Relaxed surfaces of Sc6WO12 (R-3)

Miller indices refer to the conventional cell with roughly a = 9.2 Å, c = 8.7 Å. A slab's termination, or an adsorbate's site, needn't be the most stable one. Unless it was free, the lattice is the bulk crystal's, which may come from another functional.

A (0001) slab (48 O, 24 Sc and 4 W atoms), relaxed in r2SCAN:
76
Lattice="9.2418 0 0 4.6209 8.0036 0 0 0 25.7284" pbc="T T F"
O 1.639 0.248 7.487
O 8.208 1.295 7.487
O 4.016 6.461 7.487
O 10.373 3.892 7.965
O 7.426 5.078 7.965
O 9.926 7.037 7.965
W 0 0 8.274
Sc 8.462 3.336 8.383
Sc 11.363 5.66 8.383
Sc 7.9 7.01 8.383
Sc 5.973 0.817 8.807
Sc 2.342 2.423 8.807
Sc 5.548 4.764 8.807
O 3.819 0.993 8.989
O 6.472 2.811 8.989
O 3.571 4.2 8.989
O 9.803 1.556 9.526
O 5.687 6.74 9.526
O 12.235 7.712 9.526
O 8.572 3.859 10.417
O 10.855 5.494 10.417
O 8.298 6.654 10.417
O 5.716 1.054 10.86
O 2.675 2.527 10.86
O 5.471 4.423 10.86
Sc 3.719 0.718 11.12
Sc 6.76 2.861 11.12
Sc 3.383 4.424 11.12
W 9.242 5.336 11.513
Sc 10.025 1.994 11.613
Sc 5.956 6.328 11.613
Sc 11.744 7.685 11.613
O 1.869 0.247 11.935
O 8.094 1.496 11.935
O 3.9 6.261 11.935
O 10.159 4.039 12.52
O 7.66 5.19 12.52
O 9.906 6.779 12.52
O 3.956 1.225 13.208
O 6.203 2.814 13.208
O 3.703 3.965 13.208
O 9.963 1.742 13.793
O 5.769 6.508 13.793
O 11.993 7.757 13.793
Sc 2.119 0.319 14.116
Sc 7.906 1.676 14.116
Sc 3.837 6.009 14.116
W 4.621 2.668 14.215
Sc 10.479 3.58 14.608
Sc 7.102 5.142 14.608
Sc 10.144 7.285 14.608
O 8.391 3.58 14.869
O 11.187 5.477 14.869
O 8.147 6.95 14.869
O 5.565 1.35 15.312
O 3.007 2.509 15.312
O 5.29 4.145 15.312
O 1.628 0.292 16.202
O 8.175 1.264 16.202
O 4.06 6.448 16.202
O 10.291 3.804 16.739
O 7.39 5.193 16.739
O 10.044 7.011 16.739
Sc 8.315 3.239 16.921
Sc 11.521 5.581 16.921
Sc 7.89 7.187 16.921
Sc 5.963 0.993 17.345
Sc 2.5 2.343 17.345
Sc 5.4 4.667 17.345
W 0 0 17.454
O 3.937 0.966 17.763
O 6.437 2.926 17.763
O 3.49 4.111 17.763
O 9.847 1.543 18.242
O 5.655 6.708 18.242
O 12.224 7.756 18.242

A (0001) slab (72 O, 36 Sc and 6 W atoms), relaxed in r2SCAN with the first 38 atoms held:
114
Lattice="9.2418 0 0 4.6209 8.0036 0 0 0 31.5469" pbc="T T F"
O 3.992 1.189 13.268
O 6.216 2.863 13.268
O 3.655 3.952 13.268
O 10.02 1.736 13.785
O 5.735 6.461 13.785
O 11.97 7.81 13.785
Sc 2.156 0.265 14.077
Sc 7.935 1.735 14.077
Sc 3.772 6.004 14.077
W 4.621 2.668 14.319
Sc 10.549 3.601 14.56
Sc 7.086 5.071 14.56
Sc 10.091 7.335 14.56
O 8.463 3.6 14.853
O 11.135 5.529 14.853
O 8.128 6.878 14.853
O 5.587 1.384 15.369
O 3.026 2.473 15.369
O 5.25 4.147 15.369
O 1.595 0.195 16.178
O 8.276 1.284 16.178
O 3.992 6.525 16.178
O 10.356 3.793 16.694
O 7.349 5.142 16.694
O 10.02 7.072 16.694
Sc 8.393 3.336 16.986
Sc 11.398 5.6 16.986
Sc 7.935 7.071 16.986
W 0 0 17.228
Sc 5.928 0.933 17.47
Sc 2.465 2.403 17.47
Sc 5.47 4.667 17.47
O 3.842 0.932 17.762
O 6.514 2.861 17.762
O 3.507 4.21 17.762
O 9.871 1.479 18.278
O 5.587 6.719 18.278
O 12.268 7.809 18.278
O 1.64 0.265 7.516
O 8.192 1.288 7.516
O 4.03 6.451 7.516
O 10.366 3.868 7.949
O 7.408 5.096 7.949
O 9.95 7.043 7.949
W 0 0 8.305
Sc 8.435 3.357 8.364
Sc 11.359 5.626 8.364
Sc 7.932 7.024 8.364
Sc 5.997 0.832 8.807
Sc 2.343 2.394 8.807
Sc 5.523 4.777 8.807
O 3.844 0.992 8.991
O 6.461 2.833 8.991
O 3.558 4.179 8.991
O 9.815 1.538 9.555
O 5.667 6.738 9.555
O 12.244 7.731 9.555
O 8.554 3.878 10.38
O 10.848 5.469 10.38
O 8.323 6.66 10.38
O 5.733 1.09 10.871
O 2.698 2.494 10.871
O 5.431 4.42 10.871
Sc 3.756 0.702 11.145
Sc 6.756 2.902 11.145
Sc 3.351 4.4 11.145
W 9.242 5.336 11.472
Sc 10.061 1.973 11.623
Sc 5.92 6.308 11.623
Sc 11.744 7.726 11.623
O 1.9 0.211 11.947
O 8.109 1.54 11.947
O 3.854 6.252 11.947
O 10.173 4.036 12.474
O 7.651 5.179 12.474
O 9.901 6.792 12.474
O 8.582 3.88 19.073
O 10.832 5.492 19.073
O 8.311 6.635 19.073
O 5.754 1.128 19.6
O 2.721 2.456 19.6
O 5.388 4.419 19.6
Sc 3.802 0.695 19.924
Sc 6.739 2.945 19.924
Sc 3.322 4.364 19.924
W 9.242 5.336 20.075
Sc 10.107 1.966 20.402
Sc 5.891 6.272 20.402
Sc 11.728 7.77 20.402
O 1.923 0.174 20.676
O 8.13 1.578 20.676
O 3.81 6.252 20.676
O 10.161 4.011 21.167
O 7.635 5.202 21.167
O 9.929 6.794 21.167
O 4.048 1.13 21.992
O 6.24 2.941 21.992
O 3.575 3.933 21.992
O 10.019 1.676 22.556
O 5.684 6.493 22.556
O 12.023 7.838 22.556
Sc 2.278 0.274 22.74
Sc 7.866 1.836 22.74
Sc 3.719 5.894 22.74
W 4.621 2.668 23.242
Sc 10.552 3.648 23.183
Sc 7.125 5.045 23.183
Sc 10.048 7.314 23.183
O 8.533 3.628 23.597
O 11.075 5.576 23.597
O 8.117 6.803 23.597
O 5.671 1.38 24.031
O 2.981 2.403 24.031
O 5.212 4.221 24.031
